Relaxed surfaces of PaLaO4 (R-3m)

Miller indices refer to the conventional cell with roughly a = 3.9 Å, c = 19.0 Å. A slab's termination, or an adsorbate's site, needn't be the most stable one. Unless it was free, the lattice is the bulk crystal's, which may come from another functional.

A (01-12) slab (5 La, 20 O and 5 Pa atoms), relaxed in r2SCAN:
30
Lattice="3.9355 0 0 0 6.727 0 0 0 30.1956" pbc="T T F"
O 0 6.478 7.894
O 1.968 3.629 7.966
La 0 2.242 8.667
Pa 1.968 5.592 8.743
O 1.968 0.948 9.41
O 0 4.581 9.625
O 1.968 5.425 11.034
O 0 2.361 11.111
La 1.968 1.071 11.882
Pa 0 4.424 11.89
O 0 6.471 12.632
O 1.968 3.463 12.736
O 0 4.228 14.232
O 1.968 1.236 14.368
Pa 1.968 3.273 15.098
La 0 6.637 15.098
O 1.968 5.311 15.827
O 0 2.319 15.963
O 1.968 3.084 17.46
O 0 0.075 17.564
Pa 0 2.123 18.305
La 1.968 5.476 18.314
O 0 4.185 19.084
O 1.968 1.122 19.161
O 0 1.966 20.571
O 1.968 5.598 20.786
Pa 1.968 0.955 21.453
La 0 4.305 21.529
O 1.968 2.918 22.229
O 0 0.068 22.302
